Relaxed structures from a DFT study of interstitial H in amorphous In-Ga-Zn oxide (In:Ga:Zn = 1:2:1)

They can include metastable forms and reference structures, such as a clean host or a free molecule. Learned potentials proposed many of the starting structures, and made any amorphous part.

A periodic cell (Ga36HIn18O99Zn18, charge -1), relaxed in HSE06:
172
Lattice="12.8828 0 0 0 12.8828 0 0 0 12.8828" pbc="T T T"
O 11.453 0.065 0.036
O 3.673 5.569 0.344
O 3.357 2.62 0.565
Ga 1.162 9.224 0.574
O 12.766 5.237 0.821
Zn 4.85 1.301 0.922
O 9.486 6.779 0.885
Ga 4.608 7.162 0.86
O 10.321 10.03 0.927
In 1.733 6.316 0.985
O 6.385 6.625 1.109
In 11.029 8.133 1.213
O 8.651 2.122 1.262
Ga 9.353 3.848 1.322
Ga 2.354 12.001 1.367
Ga 6.23 4.771 1.477
In 8.382 10.484 1.521
O 6.891 11.893 1.531
Zn 12.212 0.955 1.593
O 2.34 10.194 1.562
Ga 5.261 11.096 1.573
O 0.272 8.07 1.743
O 4.072 12.5 1.777
O 3.191 7.494 1.973
O 1.181 0.292 2.069
O 7.913 4.692 2.157
Zn 3.315 3.777 2.334
Zn 8.188 6.812 2.368
O 5.91 1.769 2.482
Ga 12.544 4.433 2.526
O 5.193 9.521 2.456
O 10.649 3.989 2.609
O 1.751 4.937 2.643
Ga 7.707 1.492 2.742
O 7.911 8.748 2.801
O 12.843 2.63 2.872
O 4.99 4.736 2.852
Zn 3.32 9.137 2.92
O 10.927 0.606 3.074
O 9.507 10.804 3.342
Ga 1.43 1.628 3.362
O 11.063 8.122 3.355
O 3.058 2.367 3.619
Ga 12.853 8.508 3.553
Ga 6.372 8.96 3.846
O 8.055 0.112 3.926
Zn 4.682 1.308 3.956
In 10.697 2.403 4.032
O 0.522 10.173 4.002
O 8.493 2.633 4.137
O 12.389 5.468 4.074
O 8.865 6.401 4.108
Ga 9.886 12.366 4.201
Zn 8.265 4.505 4.272
Ga 5.165 5.662 4.43
O 5.381 7.498 4.416
In 9.457 9.091 4.425
In 1.569 5.685 4.578
Zn 12.784 11.905 4.591
Zn 10.749 6.203 4.675
O 3.626 12.629 4.72
O 0.837 0.732 4.836
O 1.106 7.681 4.767
O 3.389 9.537 4.818
O 6.004 10.555 4.849
H 11.275 11.584 5.034
Ga 4.317 11.06 5.349
O 6.648 5.071 5.39
O 3.549 5.858 5.391
O 7.626 8.698 5.483
O 9.979 0.755 5.699
O 5.622 1.734 5.704
In 7.819 1.086 5.773
O 1.474 4.01 5.828
In 1.448 9.51 5.827
Ga 2.219 0.178 5.921
O 11.387 2.969 5.9
O 10.256 7.796 5.967
O 9.435 5 6.127
In 8.167 6.717 6.119
In 4.088 7.824 6.107
O 9.058 10.991 6.128
Ga 7.263 10.605 6.206
O 1.231 11.57 6.376
Zn 6.365 3.47 6.581
Ga 0.036 3.508 6.794
O 6.691 12.428 6.841
In 3.105 3.435 6.912
Ga 11.27 1.207 7.011
O 3.13 1.341 7.036
Ga 4.932 0.549 7.052
O 12.615 9.356 7.062
O 4.149 11.587 7.127
O 7.828 2.483 7.337
O 2.891 9.036 7.328
Ga 10.147 3.977 7.429
Ga 11.035 8.511 7.429
O 0.201 1.759 7.464
O 4.86 4.04 7.573
O 5.391 7.207 7.575
O 11.325 12.343 7.742
O 11.957 4.749 7.787
Ga 9.716 11.429 7.786
O 6.766 9.967 7.865
In 0.042 11.129 8.093
O 10.361 2.278 8.215
O 8.053 7.111 8.199
Ga 6.621 8.273 8.431
O 10.209 9.79 8.505
O 1.922 3.785 8.629
Ga 3.275 10.388 8.595
Zn 5.226 5.538 8.657
O 5.41 0.844 8.874
O 11.169 7.387 8.905
In 6.314 11.734 8.935
O 8.618 12.439 8.947
In 8.583 1.698 9.138
O 9.461 4.53 9.123
O 1.798 11.393 9.12
Ga 12.144 5.888 9.208
In 1.085 1.817 9.328
Ga 8.335 5.885 9.558
O 1.002 6.476 9.604
Ga 2.285 5.11 9.842
O 4.489 11.078 9.786
O 6.701 5.118 9.906
O 3.845 6.073 9.953
O 2.939 8.869 10.002
O 6.002 8.355 10.144
O 0.13 9.495 10.081
O 12.861 0.147 10.279
Ga 4.509 1.509 10.332
O 12.465 2.806 10.401
Ga 1.319 8.137 10.432
In 10.996 8.905 10.399
O 2.684 1.363 10.524
Zn 10.506 3.544 10.471
Ga 4.271 7.757 10.564
O 4.648 3.327 10.659
O 7.04 11.007 10.726
O 7.545 2.271 10.836
Zn 8.913 11.563 10.765
O 11.621 5.26 10.86
O 10.124 1.686 10.962
Ga 6.455 3.697 11.034
O 10.631 10.805 11.033
In 0.922 11.375 11.022
O 8.824 6.686 11.117
Ga 11.863 1.185 11.445
O 2.06 4.364 11.507
Zn 3.992 11.838 11.474
Ga 6.177 9.566 11.669
O 5.149 0.636 11.894
In 0.068 4.006 12.056
Ga 10.32 6.067 12.081
O 11.315 7.69 12.056
Ga 3.842 4.001 12.258
O 1.578 7.858 12.276
O 4.777 8.182 12.262
Zn 8.828 1.412 12.367
Zn 2.03 1.468 12.422
O 2.3 12.287 12.376
Zn 6.71 12.311 12.367
O 9.97 4.27 12.538
O 8.628 12.406 12.469
O 5.138 10.808 12.621
Zn 7.829 7.372 12.66
O 0.078 10.511 12.734
Ga 11.167 11.191 12.742
O 0.19 2.041 12.801
O 5.862 3.945 12.792
O 7.598 9.229 12.78

A periodic cell (Ga36HIn18O99Zn18, charge +1), relaxed in r2SCAN:
172
Lattice="12.8828 0 0 0 12.8828 0 0 0 12.8828" pbc="T T T"
O 11.26 0.128 0.059
O 3.666 5.691 0.271
O 3.33 2.681 0.591
Ga 1.166 9.257 0.63
O 9.364 6.847 0.842
O 12.689 5.242 0.855
Ga 4.59 7.257 0.856
Zn 4.784 1.376 0.958
In 1.703 6.333 0.999
O 6.386 6.697 1.119
In 10.977 8.132 1.2
O 10.304 10.135 1.154
In 8.249 10.535 1.155
O 8.734 1.882 1.382
Ga 9.269 3.709 1.383
Ga 2.312 12.028 1.427
Ga 6.2 4.813 1.462
O 2.406 10.218 1.539
Zn 12.19 1.025 1.563
O 0.244 8.1 1.746
Ga 5.281 11.271 1.664
O 6.942 12.119 1.702
O 4.007 12.588 1.909
O 3.191 7.532 2.012
O 1.005 0.115 2.238
O 7.853 4.604 2.165
Zn 8.107 6.95 2.319
Zn 3.24 3.773 2.372
O 5.255 9.62 2.423
O 5.879 1.702 2.527
Ga 7.569 0.972 2.561
Ga 12.456 4.409 2.55
O 1.701 4.947 2.646
O 10.564 3.91 2.689
O 12.796 2.586 2.815
O 4.913 4.764 2.798
O 8.028 9.091 2.78
Zn 3.375 9.185 2.932
O 11.082 0.399 3.257
O 11.054 7.997 3.329
Ga 1.343 1.595 3.429
Ga 12.804 8.572 3.546
O 2.99 2.308 3.597
Ga 6.411 9.074 3.839
O 0.548 10.242 3.942
Zn 12.572 11.954 3.853
Zn 4.619 1.3 3.974
In 10.553 2.277 4.044
O 8.746 6.479 4.016
O 8.114 12.767 3.987
O 10.744 10.768 4.105
O 8.41 2.515 4.202
Zn 8.177 4.451 4.198
O 12.321 5.359 4.159
Ga 5.106 5.731 4.356
O 5.393 7.571 4.375
In 9.561 9.108 4.411
Ga 9.829 12.254 4.493
In 1.506 5.729 4.578
Zn 10.644 6.163 4.607
O 1.043 7.728 4.763
O 3.354 9.592 4.822
O 0.679 0.665 4.859
O 5.939 10.629 4.867
O 3.659 12.731 5.035
O 6.569 5.095 5.318
O 3.507 5.878 5.371
O 7.654 8.805 5.404
Ga 4.266 11.056 5.5
In 7.715 1.129 5.716
O 5.546 1.82 5.733
O 1.43 3.918 5.712
O 10 0.738 5.784
In 1.385 9.584 5.816
O 11.114 3.06 5.939
Ga 2.024 0.212 6.008
O 9.278 4.99 5.981
In 8.061 6.756 6.039
O 10.209 7.728 5.96
In 4.057 7.856 6.095
O 9.021 11.094 6.125
Ga 7.231 10.663 6.192
Zn 6.302 3.546 6.519
Ga 12.76 3.461 6.516
O 1.331 11.536 6.6
O 6.653 12.504 6.807
In 3.07 3.501 6.878
Ga 4.786 0.587 7.013
Ga 11.249 1.103 7.139
O 12.566 9.329 7.076
O 2.957 1.379 7.162
Ga 9.565 3.668 7.198
O 7.909 2.641 7.287
O 2.854 9.04 7.33
O 4.263 11.505 7.322
O 0.115 1.788 7.394
Ga 10.988 8.468 7.409
O 5.413 7.203 7.524
O 4.834 4.027 7.607
Ga 9.688 11.373 7.82
O 11.324 12.239 7.767
O 12.629 4.774 7.897
O 6.811 9.977 7.856
O 8.062 7.133 8.144
In 0.055 11.035 8.217
O 10.286 2.199 8.29
H 0.677 4.489 8.251
Ga 6.623 8.275 8.421
O 10.13 9.723 8.526
Zn 5.23 5.56 8.642
O 1.956 3.87 8.672
Ga 3.248 10.321 8.68
O 5.333 0.859 8.838
O 9.607 4.599 8.873
O 11.122 7.348 8.896
In 6.139 11.717 8.857
O 8.604 12.384 8.959
In 8.5 1.58 9.229
In 1.148 1.771 9.214
O 1.834 11.387 9.24
Ga 12.116 5.915 9.285
Ga 8.404 5.855 9.444
O 6.767 5.061 9.788
O 0.971 6.468 9.759
Ga 2.314 5.144 9.965
O 3.891 6.071 10.001
O 2.89 8.821 9.992
O 4.466 10.944 9.966
Zn 10.641 3.401 10.068
O 5.984 8.354 10.133
O 0.066 9.516 10.121
O 12.832 0.098 10.245
Ga 4.501 1.587 10.304
O 12.525 2.758 10.344
In 10.926 8.849 10.412
O 2.675 1.364 10.503
Ga 1.268 8.157 10.489
O 4.587 3.405 10.645
Ga 4.255 7.769 10.59
O 6.963 11.112 10.666
Zn 8.852 11.428 10.725
O 7.324 2.157 10.766
O 11.511 5.151 10.839
O 10.103 1.672 10.98
Ga 6.431 3.712 10.984
O 8.821 6.596 11.064
O 10.553 10.731 11.145
In 0.944 11.393 11.101
Ga 11.885 1.184 11.386
Zn 3.953 11.896 11.546
O 2.006 4.348 11.592
Ga 6.059 9.68 11.587
O 5.06 0.731 11.917
In 12.85 3.994 12.082
Ga 10.251 5.965 12.128
O 11.283 7.615 12.062
Zn 6.662 12.532 12.168
Ga 3.848 4.069 12.284
O 1.562 7.907 12.317
O 4.718 8.338 12.275
Zn 2.05 1.566 12.368
Zn 7.767 7.348 12.522
O 8.538 12.211 12.524
O 2.283 12.387 12.458
Zn 9.297 1.092 12.628
O 7.565 9.221 12.577
O 9.99 4.199 12.675
O 5.269 11.009 12.708
O 0.169 1.988 12.784
O 5.849 4.005 12.756
O 0.062 10.587 12.83
Ga 11.151 11.186 12.821

A periodic cell (Ga36HIn18O99Zn18, charge +1), relaxed in HSE06:
172
Lattice="12.8828 0 0 0 12.8828 0 0 0 12.8828" pbc="T T T"
O 11.245 0.127 0.086
O 3.646 5.671 0.274
O 3.321 2.673 0.583
Ga 1.149 9.257 0.627
O 9.365 6.855 0.848
Ga 4.586 7.228 0.834
Zn 4.761 1.363 0.945
O 12.72 5.232 0.87
In 1.705 6.338 1.015
O 6.38 6.682 1.118
O 10.295 10.132 1.148
In 8.248 10.501 1.139
In 10.967 8.138 1.197
O 8.721 1.865 1.398
Ga 9.275 3.69 1.395
Ga 2.302 12.014 1.403
Ga 6.21 4.803 1.458
O 2.385 10.211 1.542
Zn 12.196 1.038 1.582
Ga 5.281 11.255 1.637
O 0.224 8.11 1.742
O 6.956 12.057 1.726
O 4.004 12.563 1.847
O 3.199 7.532 1.989
O 1.015 0.108 2.23
O 7.862 4.597 2.159
Zn 8.125 6.939 2.333
Zn 3.248 3.788 2.38
O 5.263 9.631 2.432
Ga 7.547 0.894 2.512
O 5.883 1.659 2.505
Ga 12.472 4.399 2.561
O 10.59 3.866 2.68
O 1.718 4.969 2.663
O 12.846 2.589 2.797
O 4.936 4.767 2.804
O 8.034 9.076 2.777
Zn 3.39 9.18 2.915
O 11.096 0.429 3.298
O 11.046 8.009 3.322
Ga 1.366 1.585 3.417
Ga 12.793 8.574 3.542
O 3.006 2.306 3.583
Ga 6.428 9.08 3.839
Zn 12.589 11.965 3.868
Zn 4.635 1.308 3.978
O 8.765 6.457 4.03
O 0.53 10.235 3.958
O 8.131 12.811 3.991
In 10.536 2.289 4.074
O 10.721 10.784 4.09
Zn 8.178 4.475 4.213
O 12.331 5.348 4.165
O 8.448 2.571 4.293
Ga 5.12 5.748 4.356
O 5.423 7.582 4.381
In 9.573 9.12 4.407
Ga 9.836 12.275 4.499
In 1.512 5.738 4.585
Zn 10.666 6.17 4.637
O 1.024 7.726 4.756
O 3.371 9.58 4.815
O 0.716 0.666 4.855
O 5.965 10.621 4.878
O 3.663 12.694 4.955
O 6.575 5.115 5.329
O 3.51 5.932 5.334
O 7.689 8.805 5.401
Ga 4.284 11.051 5.476
In 7.731 1.145 5.724
O 5.578 1.799 5.727
O 9.991 0.733 5.813
O 1.436 3.958 5.753
In 1.401 9.568 5.799
Ga 2.076 0.183 5.965
O 11.128 3.042 5.962
O 9.317 5.021 6.029
In 8.104 6.77 6.045
O 10.233 7.756 5.962
In 4.07 7.863 6.085
O 9.035 11.101 6.135
Ga 7.253 10.669 6.198
Zn 6.293 3.547 6.508
Ga 12.763 3.482 6.534
O 1.366 11.522 6.567
O 6.681 12.509 6.821
In 3.04 3.46 6.92
Ga 4.821 0.585 7.014
Ga 11.248 1.14 7.147
O 3.004 1.361 7.099
O 12.592 9.332 7.076
Ga 9.548 3.678 7.227
O 7.901 2.648 7.305
O 2.869 9.052 7.312
O 4.271 11.527 7.288
O 0.119 1.817 7.422
Ga 11.01 8.485 7.416
O 5.382 7.218 7.537
O 4.805 4.046 7.561
O 6.8 9.972 7.842
Ga 9.716 11.399 7.817
O 11.352 12.266 7.76
O 12.618 4.793 7.916
O 8.041 7.125 8.145
In 0.071 11.055 8.155
O 10.274 2.211 8.305
H 0.654 4.51 8.265
Ga 6.611 8.274 8.407
O 10.169 9.752 8.523
Zn 5.203 5.556 8.629
O 1.936 3.862 8.692
Ga 3.224 10.322 8.666
O 5.325 0.844 8.843
In 6.111 11.697 8.838
O 9.576 4.596 8.905
O 11.133 7.371 8.905
O 8.641 12.398 8.965
In 8.495 1.58 9.225
O 1.802 11.375 9.227
In 1.088 1.802 9.261
Ga 12.108 5.93 9.307
Ga 8.368 5.85 9.453
O 6.735 5.056 9.782
O 0.964 6.469 9.777
O 4.439 10.955 9.932
Ga 2.3 5.142 9.974
O 3.872 6.068 9.999
O 2.887 8.813 9.982
Zn 10.602 3.418 10.119
O 5.972 8.361 10.116
O 0.078 9.511 10.141
O 12.821 0.126 10.281
Ga 4.476 1.576 10.294
O 12.489 2.781 10.376
In 10.953 8.871 10.413
O 2.651 1.368 10.484
Ga 1.274 8.155 10.502
Ga 4.252 7.766 10.571
O 6.955 11.094 10.629
O 7.322 2.167 10.744
O 4.576 3.386 10.65
Zn 8.851 11.435 10.715
O 11.508 5.169 10.86
O 10.089 1.675 11.006
Ga 6.414 3.705 10.976
O 8.782 6.553 11.083
In 0.907 11.395 11.081
O 10.544 10.727 11.163
Ga 11.863 1.197 11.417
Zn 3.944 11.875 11.54
O 1.994 4.333 11.588
Ga 6.072 9.659 11.572
O 5.044 0.714 11.893
In 12.846 4.004 12.098
Ga 10.23 5.97 12.132
O 11.243 7.63 12.061
Zn 6.642 12.509 12.101
Ga 3.836 4.055 12.283
O 1.555 7.905 12.328
O 4.734 8.307 12.257
Zn 2.036 1.556 12.358
O 2.264 12.362 12.432
Zn 7.751 7.33 12.538
O 8.502 12.201 12.515
Zn 9.288 1.066 12.647
O 7.568 9.208 12.564
O 5.841 4.012 12.749
O 9.997 4.205 12.697
O 5.28 10.988 12.683
O 0.158 1.995 12.784
O 0.056 10.59 12.821
Ga 11.15 11.187 12.83

A periodic cell (Ga36HIn18O99Zn18, charge +1), relaxed in r2SCAN:
172
Lattice="12.8828 0 0 0 12.8828 0 0 0 12.8828" pbc="T T T"
O 11.267 0.131 0.021
O 0.008 10.575 0.049
O 3.661 5.688 0.282
O 3.337 2.663 0.57
Ga 1.15 9.248 0.669
O 12.72 5.248 0.801
Zn 4.827 1.354 0.93
O 9.389 6.896 0.889
Ga 4.599 7.245 0.931
In 1.722 6.338 1.036
O 6.407 6.704 1.183
O 10.231 10.152 1.177
In 8.179 10.522 1.191
O 8.692 1.98 1.304
Ga 9.266 3.768 1.317
In 10.992 8.201 1.269
Ga 2.283 12.02 1.38
Zn 12.21 1.065 1.504
Ga 6.207 4.814 1.498
O 2.421 10.208 1.544
Ga 5.192 11.17 1.544
O 6.806 12.032 1.547
O 0.262 8.089 1.814
O 3.994 12.57 1.774
O 3.191 7.523 2.074
O 0.989 0.104 2.223
O 7.87 4.62 2.178
Zn 3.268 3.736 2.365
Zn 8.162 6.92 2.395
O 5.234 9.569 2.422
O 5.876 1.738 2.523
Ga 12.504 4.443 2.497
O 10.61 3.948 2.566
O 1.732 4.927 2.634
Ga 7.657 1.347 2.733
O 12.831 2.63 2.807
O 4.915 4.76 2.82
O 8.066 9.058 2.815
Zn 3.352 9.187 2.997
O 11.039 0.569 3.063
Ga 1.337 1.594 3.416
O 11.093 8.083 3.396
O 2.989 2.303 3.623
Ga 12.88 8.566 3.612
Ga 6.428 9.045 3.833
Zn 12.653 11.924 3.802
Zn 4.611 1.204 3.921
O 10.877 10.899 3.895
O 8.115 12.793 3.871
In 10.684 2.393 4.01
O 12.36 5.493 4.023
O 0.666 10.221 3.986
O 8.45 2.507 4.133
O 8.841 6.363 4.056
Zn 8.251 4.434 4.241
Ga 9.904 12.377 4.164
Ga 5.149 5.696 4.391
O 5.368 7.543 4.359
In 1.53 5.751 4.547
In 9.647 9.232 4.455
Zn 10.739 6.271 4.593
O 3.499 12.611 4.683
O 0.63 0.628 4.817
O 1.136 7.748 4.839
O 6.125 10.676 4.838
O 3.482 9.615 4.898
O 6.617 5.041 5.32
O 3.542 5.791 5.421
O 7.649 8.649 5.385
Ga 4.424 11.176 5.356
O 10.027 0.689 5.628
O 5.722 1.565 5.676
O 1.364 4.034 5.733
In 7.868 0.987 5.79
Ga 2.079 0.22 5.866
O 11.356 2.951 5.889
In 1.475 9.635 5.874
O 9.21 10.743 5.925
O 10.266 7.762 5.982
O 9.351 4.92 6.102
In 8.204 6.706 6.088
In 4.11 7.852 6.109
Ga 7.386 10.43 6.202
Zn 6.411 3.473 6.48
O 1.492 11.588 6.65
Ga 12.879 3.533 6.801
In 3.075 3.685 6.767
O 2.981 1.516 6.907
Ga 11.283 1.205 6.962
O 4.65 11.895 7.043
Ga 4.719 0.88 7.095
O 12.592 9.435 7.095
O 7.654 12.176 7.243
O 7.837 2.483 7.273
O 0.19 1.759 7.432
Ga 10.085 3.926 7.42
Ga 10.997 8.579 7.434
O 2.914 9.041 7.379
O 5.352 7.018 7.529
O 4.888 3.826 7.583
Ga 9.582 11.476 7.638
O 11.277 12.306 7.566
O 6.5 9.804 7.699
O 11.871 4.737 7.791
In 0.028 11.233 8.12
O 10.335 2.221 8.198
O 8.036 7.104 8.18
Ga 6.518 8.147 8.392
O 1.88 3.844 8.536
O 10.069 9.843 8.492
Zn 5.209 5.378 8.65
In 6.012 11.63 8.709
O 5.384 0.887 8.842
O 11.105 7.395 8.893
Ga 3.056 10.055 8.905
O 9.349 4.439 9.143
In 8.504 1.852 9.154
Ga 12.049 5.867 9.215
In 1.121 1.856 9.262
O 1.734 11.274 9.298
O 9.247 12.62 9.28
Ga 8.322 5.899 9.554
H 10.153 12.85 9.551
O 0.901 6.412 9.691
Ga 2.236 5.086 9.831
O 4.362 10.931 9.847
O 3.831 5.981 9.928
O 6.671 5.188 9.966
O 5.882 8.335 10.092
O 2.822 8.649 10.125
O 12.752 0.098 10.205
O 0.028 9.429 10.231
Ga 4.539 1.592 10.315
O 12.484 2.82 10.366
In 10.87 8.85 10.41
O 2.699 1.341 10.463
O 6.938 11.105 10.508
Zn 10.349 3.606 10.637
Ga 1.15 8.037 10.584
O 4.618 3.396 10.661
Ga 4.239 7.603 10.655
O 7.372 2.221 10.787
Zn 8.799 11.276 10.777
O 11.513 5.258 10.885
O 10.108 1.736 11.065
Ga 6.442 3.732 11.062
O 8.847 6.78 11.075
In 0.757 11.341 11.121
O 10.568 10.728 11.165
Ga 11.89 1.242 11.378
O 2.05 4.32 11.498
Ga 6.038 9.646 11.502
Zn 3.872 11.901 11.455
O 5.061 0.683 11.889
In 0.054 4.03 12.032
Ga 10.27 6.119 12.149
O 11.315 7.709 12.131
Zn 6.634 12.458 12.243
Zn 2.075 1.529 12.348
Ga 3.836 4.074 12.274
O 4.769 8.221 12.289
O 1.53 7.858 12.389
O 2.199 12.346 12.398
O 9.804 4.328 12.547
O 7.552 9.262 12.513
O 8.533 12.156 12.511
Zn 9.263 1.025 12.642
Zn 7.744 7.384 12.601
O 5.145 10.912 12.568
O 0.202 2.005 12.772
O 5.829 3.994 12.812
Ga 11.092 11.197 12.863

A periodic cell (Ga36HIn18O99Zn18, charge +1), relaxed in HSE06:
172
Lattice="12.8828 0 0 0 12.8828 0 0 0 12.8828" pbc="T T T"
O 11.258 0.137 0.042
O 0 10.582 0.031
O 3.643 5.657 0.299
O 3.337 2.645 0.57
Ga 1.128 9.25 0.655
O 12.76 5.239 0.817
Zn 4.818 1.327 0.927
O 9.393 6.9 0.902
Ga 4.597 7.205 0.919
In 1.729 6.338 1.05
O 6.402 6.688 1.199
O 10.224 10.159 1.165
In 8.179 10.502 1.18
O 8.713 1.998 1.322
Ga 9.292 3.782 1.337
In 10.974 8.218 1.259
Ga 2.274 12.004 1.355
Zn 12.216 1.074 1.513
Ga 6.218 4.802 1.501
O 2.391 10.198 1.547
Ga 5.18 11.139 1.516
O 6.794 11.978 1.507
O 3.987 12.539 1.735
O 0.232 8.106 1.801
O 3.198 7.516 2.059
O 0.997 0.102 2.207
O 7.881 4.62 2.181
Zn 3.275 3.742 2.372
Zn 8.177 6.909 2.413
O 5.234 9.572 2.435
O 5.89 1.724 2.507
Ga 12.535 4.441 2.51
O 10.638 3.95 2.58
O 1.747 4.941 2.656
Ga 7.673 1.404 2.755
O 12.859 2.633 2.805
O 4.93 4.758 2.822
O 8.071 9.056 2.818
Zn 3.362 9.178 2.983
O 11.051 0.602 3.091
Ga 1.352 1.582 3.399
O 11.086 8.113 3.388
O 2.998 2.293 3.613
Ga 12.876 8.581 3.596
Ga 6.44 9.043 3.832
Zn 12.65 11.93 3.804
Zn 4.633 1.221 3.927
O 10.851 10.926 3.884
O 8.115 12.828 3.868
In 10.685 2.417 4.02
O 12.38 5.496 4.027
O 0.647 10.225 4.002
O 8.869 6.352 4.074
O 8.468 2.525 4.15
Ga 9.899 12.411 4.158
Zn 8.244 4.447 4.274
Ga 5.152 5.706 4.389
O 5.397 7.549 4.369
Zn 10.774 6.328 4.541
In 9.651 9.257 4.455
In 1.542 5.765 4.559
O 3.539 12.593 4.656
O 0.665 0.619 4.805
O 1.119 7.753 4.818
O 6.147 10.656 4.843
O 3.492 9.605 4.895
O 6.604 5.035 5.316
Ga 4.446 11.159 5.339
O 3.541 5.844 5.392
O 7.682 8.646 5.388
O 10.015 0.691 5.643
O 5.733 1.554 5.671
Ga 2.122 0.193 5.823
In 7.868 0.977 5.807
O 1.369 4.086 5.786
O 11.359 2.957 5.887
In 1.485 9.616 5.86
O 9.22 10.74 5.934
O 10.291 7.782 5.98
In 8.26 6.728 6.1
In 4.114 7.849 6.099
O 9.297 4.907 6.156
Ga 7.402 10.424 6.208
Zn 6.4 3.468 6.476
O 1.53 11.574 6.618
In 3.044 3.631 6.809
Ga 12.864 3.55 6.807
O 3.001 1.491 6.869
Ga 11.268 1.232 6.969
O 4.677 11.885 7.018
Ga 4.735 0.862 7.085
O 12.606 9.453 7.086
O 7.66 12.166 7.243
O 7.785 2.438 7.297
Ga 11.017 8.597 7.435
O 2.907 9.029 7.366
O 0.173 1.788 7.456
Ga 10.084 3.957 7.46
O 5.334 7.043 7.537
O 4.862 3.845 7.552
Ga 9.591 11.486 7.634
O 11.281 12.333 7.574
O 6.53 9.805 7.706
O 11.863 4.749 7.809
In 0.044 11.268 8.044
O 10.309 2.242 8.192
O 8.027 7.094 8.187
Ga 6.52 8.149 8.385
O 10.094 9.86 8.488
O 1.873 3.824 8.566
Zn 5.188 5.389 8.626
In 6.001 11.615 8.705
O 5.358 0.867 8.84
O 11.127 7.421 8.898
Ga 3.026 10.046 8.889
In 8.495 1.859 9.157
O 9.345 4.444 9.173
Ga 12.049 5.884 9.231
In 1.072 1.872 9.296
O 1.687 11.251 9.274
O 9.248 12.635 9.269
H 10.149 12.867 9.538
Ga 8.291 5.885 9.562
O 0.906 6.406 9.701
Ga 2.233 5.077 9.845
O 4.326 10.95 9.8
O 6.645 5.163 9.938
O 3.821 5.975 9.926
O 5.875 8.346 10.077
O 2.829 8.644 10.122
O 12.751 0.127 10.238
Ga 4.513 1.571 10.312
O 0.053 9.412 10.273
O 12.455 2.841 10.395
In 10.911 8.879 10.404
O 2.673 1.345 10.452
O 6.926 11.095 10.503
Ga 4.247 7.597 10.635
Ga 1.17 8.022 10.598
O 4.604 3.369 10.675
Zn 10.349 3.614 10.663
O 7.375 2.238 10.779
Zn 8.797 11.305 10.765
O 11.519 5.279 10.897
O 10.099 1.738 11.08
Ga 6.419 3.726 11.052
O 8.796 6.718 11.105
In 0.734 11.346 11.099
O 10.564 10.734 11.162
Ga 11.873 1.252 11.407
Zn 3.867 11.877 11.442
O 2.041 4.309 11.504
Ga 6.055 9.622 11.499
O 5.052 0.656 11.874
In 0.051 4.041 12.045
Ga 10.255 6.127 12.146
O 11.267 7.728 12.125
Zn 6.62 12.417 12.237
Zn 2.064 1.517 12.341
Ga 3.826 4.052 12.282
O 4.8 8.161 12.275
O 1.531 7.849 12.403
O 2.186 12.322 12.376
O 7.556 9.247 12.514
O 5.119 10.861 12.544
O 8.531 12.157 12.503
O 9.857 4.333 12.579
Zn 7.726 7.366 12.623
Zn 9.252 1.024 12.658
O 0.196 2.016 12.773
O 5.829 4.011 12.803
Ga 11.086 11.206 12.856
